Relaxed structures: P6/mmm HfB2(0001) on P63mc GaN(0001)A

4 cells of HfB2(0001) on 4 of GaN(0001)A, with [2-1-10] along [11-20]; the film is strained by +1.6% and +1.6% in the plane and −0.4% along its normal. The learned potential PET-MAD placed the film on the substrate, for up to three pairs of terminations. DFT then relaxed up to 6 Å on each side of the interface, with the rest of the substrate held and the rest of the film rigid, and the same atoms of each slab alone.

The interface (32 B, 36 Ga, 16 Hf and 36 N atoms), relaxed in r2SCAN+rVV10:
120
Lattice="6.3647 0 0 -3.1824 5.512 0 0 0 50.4" pbc="T T F"
N 1.593 0.886 7.295
N -0.026 3.689 7.296
N 3.21 3.69 7.295
Ga -1.589 4.594 7.839
Ga 0.217 1.96 7.902
Ga 2.969 1.961 7.901
Ga 1.592 4.343 7.901
N -0.011 1.831 9.835
N 3.195 1.831 9.834
N 1.592 4.606 9.834
N -1.59 4.594 9.858
Ga 1.593 0.893 10.469
Ga 4.774 0.918 10.468
Ga -0.022 3.688 10.469
Ga 3.207 3.688 10.469
N 1.591 0.919 12.418
N 4.774 0.919 12.418
N 0 3.675 12.418
N 3.182 3.675 12.418
Ga 0 1.837 13.057
Ga 3.182 1.837 13.057
Ga -1.591 4.593 13.057
Ga 1.591 4.593 13.057
N 0 1.837 15.009
N 3.182 1.837 15.009
N -1.591 4.593 15.009
N 1.591 4.593 15.009
Ga 1.591 0.919 15.648
Ga 4.774 0.919 15.648
Ga 0 3.675 15.648
Ga 3.182 3.675 15.648
N 1.591 0.919 17.6
N 4.774 0.919 17.6
N 0 3.675 17.6
N 3.182 3.675 17.6
Ga 0 1.837 18.24
Ga 3.182 1.837 18.24
Ga -1.591 4.593 18.24
Ga 1.591 4.593 18.24
N 0 1.837 20.192
N 3.182 1.837 20.192
N -1.591 4.593 20.192
N 1.591 4.593 20.192
Ga 1.591 0.919 20.831
Ga 4.774 0.919 20.831
Ga 0 3.675 20.831
Ga 3.182 3.675 20.831
N 1.591 0.919 22.783
N 4.774 0.919 22.783
N 0 3.675 22.783
N 3.182 3.675 22.783
Ga 0 1.837 23.422
Ga 3.182 1.837 23.422
Ga -1.591 4.593 23.422
Ga 1.591 4.593 23.422
N -0.001 1.837 25.398
N 3.182 1.847 25.368
N -1.601 4.588 25.368
N 1.599 4.588 25.368
Ga 1.615 0.904 25.997
Ga 4.748 0.904 25.997
Ga -0.001 3.702 25.997
Ga 3.182 3.674 26.039
N 1.627 0.896 27.942
N 4.736 0.897 27.942
N -0.001 3.715 27.942
N 3.181 3.674 28.005
Ga -0.001 1.836 28.34
Ga 3.182 1.833 28.717
Ga -1.589 4.594 28.717
Ga 1.586 4.595 28.716
N -0.002 1.835 30.215
Hf 1.575 0.925 31.194
Hf 4.782 0.927 31.194
Hf -0.006 3.658 31.194
Hf 3.178 3.674 31.238
B -0.005 0.009 32.893
B 3.177 0 32.889
B 3.176 1.84 32.911
B 1.578 2.751 32.893
B 4.775 2.752 32.892
B -1.6 4.593 32.911
B 1.587 4.593 32.907
B -0.006 1.838 32.986
Hf 3.175 3.675 34.625
Hf 1.587 0.917 34.657
Hf 4.764 0.917 34.657
Hf -0.006 3.678 34.657
B 3.175 0 36.36
B 6.358 0 36.36
B -0.007 1.838 36.36
B 3.175 1.838 36.36
B 1.584 2.756 36.36
B 4.766 2.756 36.36
B -1.598 4.594 36.36
B 1.584 4.594 36.36
Hf 1.584 0.919 38.091
Hf 4.766 0.919 38.091
Hf -0.007 3.675 38.091
Hf 3.175 3.675 38.091
B -0.006 1.836 39.8
B 3.176 1.836 39.8
B 1.585 2.754 39.8
B 4.767 2.754 39.8
B -1.597 4.592 39.8
B 1.585 4.592 39.8
B -0.007 5.51 39.8
B 3.176 5.51 39.8
Hf 1.584 0.917 41.543
Hf 4.766 0.917 41.543
Hf -0.007 3.673 41.543
Hf 3.175 3.673 41.543
B -0.005 1.835 43.118
B 3.177 1.835 43.118
B 1.588 2.754 43.118
B 4.771 2.754 43.118
B -1.597 4.591 43.118
B 1.586 4.591 43.118
B -0.003 5.51 43.118
B 3.179 5.51 43.118

The strained slab of P6/mmm HfB2(0001) alone (32 B and 16 Hf atoms), relaxed in r2SCAN+rVV10:
48
Lattice="6.3647 0 0 -3.1824 5.512 0 0 0 25.6" pbc="T T F"
Hf 1.584 0.916 6.877
Hf 4.767 0.916 6.877
Hf -0.007 3.672 6.877
Hf 3.176 3.672 6.877
B -0.006 1.835 8.534
B 3.177 1.835 8.534
B 1.584 2.754 8.534
B 4.766 2.754 8.534
B -1.597 4.591 8.534
B 1.586 4.591 8.534
B -0.008 5.51 8.534
B 3.175 5.51 8.534
Hf 1.585 0.916 10.266
Hf 4.767 0.916 10.266
Hf -0.007 3.672 10.266
Hf 3.176 3.672 10.266
B -0.007 1.835 11.982
B 3.176 1.835 11.982
B 1.585 2.754 11.982
B 4.767 2.754 11.982
B -1.598 4.591 11.982
B 1.585 4.591 11.982
B -0.007 5.51 11.982
B 3.176 5.51 11.982
Hf 1.585 0.916 13.713
Hf 4.767 0.916 13.713
Hf -0.006 3.672 13.713
Hf 3.176 3.672 13.713
B -0.006 1.834 15.422
B 3.177 1.834 15.422
B 1.585 2.752 15.422
B 4.768 2.752 15.422
B -1.597 4.59 15.422
B 1.586 4.59 15.422
B -0.006 5.508 15.422
B 3.176 5.508 15.422
Hf 1.584 0.915 17.165
Hf 4.767 0.915 17.165
Hf -0.007 3.671 17.165
Hf 3.175 3.671 17.165
B -0.005 1.833 18.74
B 3.178 1.833 18.74
B 1.589 2.752 18.74
B 4.771 2.752 18.74
B -1.596 4.589 18.74
B 1.586 4.589 18.74
B -0.002 5.508 18.74
B 3.18 5.508 18.74

The interface (32 B, 36 Ga, 16 Hf and 36 N atoms), relaxed in r2SCAN+rVV10:
120
Lattice="6.3647 0 0 -3.1824 5.512 0 0 0 50.4" pbc="T T F"
Ga 3.207 3.675 6.77
N 3.183 3.672 8.702
N 1.587 0.918 8.849
N 4.774 0.918 8.848
N -0.002 3.671 8.85
Ga -0.001 1.836 9.243
Ga 3.182 1.805 9.294
Ga -1.565 4.608 9.295
Ga 1.565 4.607 9.292
N 0.001 1.837 11.307
N 3.183 1.847 11.303
N -1.599 4.588 11.303
N 1.6 4.588 11.302
Ga 1.589 0.92 11.875
Ga 4.778 0.92 11.875
Ga 0.001 3.671 11.875
Ga 3.183 3.675 11.899
N 1.591 0.919 13.859
N 4.774 0.919 13.859
N 0 3.675 13.859
N 3.182 3.675 13.859
Ga 0 1.837 14.498
Ga 3.182 1.837 14.498
Ga -1.591 4.593 14.498
Ga 1.591 4.593 14.498
N 0 1.837 16.45
N 3.182 1.837 16.45
N -1.591 4.593 16.45
N 1.591 4.593 16.45
Ga 1.591 0.919 17.089
Ga 4.774 0.919 17.089
Ga 0 3.675 17.089
Ga 3.182 3.675 17.089
N 1.591 0.919 19.041
N 4.774 0.919 19.041
N 0 3.675 19.041
N 3.182 3.675 19.041
Ga 0 1.837 19.68
Ga 3.182 1.837 19.68
Ga -1.591 4.593 19.68
Ga 1.591 4.593 19.68
N 0 1.837 21.633
N 3.182 1.837 21.633
N -1.591 4.593 21.633
N 1.591 4.593 21.633
Ga 1.591 0.919 22.272
Ga 4.774 0.919 22.272
Ga 0 3.675 22.272
Ga 3.182 3.675 22.272
N 1.591 0.919 24.224
N 4.774 0.919 24.224
N 0 3.675 24.224
N 3.182 3.675 24.224
Ga 0 1.837 24.863
Ga 3.182 1.837 24.863
Ga -1.591 4.593 24.863
Ga 1.591 4.593 24.863
N -0.026 1.852 26.819
N 3.208 1.852 26.82
N -1.592 4.563 26.82
N 1.591 4.593 26.829
Ga 1.591 0.918 27.272
Ga 4.773 0.887 27.507
Ga 0.027 3.69 27.507
Ga 3.154 3.69 27.508
N 1.59 0.917 29.183
N 4.773 0.895 29.478
N 0.019 3.685 29.478
N 3.161 3.685 29.479
Ga 0.045 1.809 29.802
Ga 3.136 1.809 29.804
Ga -1.591 4.645 29.804
Hf 4.771 0.891 31.725
Hf 0.021 3.688 31.726
Hf 3.159 3.686 31.726
Hf 1.59 0.917 31.912
B -0.009 1.84 33.515
B 3.187 1.84 33.517
B 1.588 2.765 33.488
B 4.771 2.755 33.458
B -1.594 4.585 33.517
B 1.589 4.592 33.493
B 0.005 5.507 33.489
B 3.172 5.506 33.488
Hf 1.588 0.918 35.246
Hf 4.771 0.919 35.24
Hf -0.004 3.674 35.24
Hf 3.179 3.675 35.241
B 3.179 0 36.948
B 6.361 0 36.948
B -0.004 1.837 36.948
B 3.179 1.837 36.948
B 1.587 2.756 36.948
B 4.77 2.756 36.948
B -1.595 4.593 36.948
B 1.588 4.593 36.948
Hf 1.588 0.918 38.678
Hf 4.77 0.918 38.678
Hf -0.004 3.675 38.678
Hf 3.179 3.675 38.678
B -0.003 1.836 40.387
B 3.179 1.836 40.387
B 1.588 2.754 40.387
B 4.77 2.754 40.387
B -1.594 4.592 40.387
B 1.588 4.592 40.387
B -0.003 5.51 40.387
B 3.179 5.51 40.387
Hf 1.587 0.917 42.13
Hf 4.769 0.917 42.13
Hf -0.004 3.673 42.13
Hf 3.178 3.673 42.13
B -0.002 1.835 43.705
B 3.18 1.835 43.705
B -1.591 2.754 43.705
B 1.592 2.754 43.705
B -1.593 4.591 43.705
B 1.589 4.591 43.705
B -3.182 5.51 43.705
B 0.001 5.51 43.705
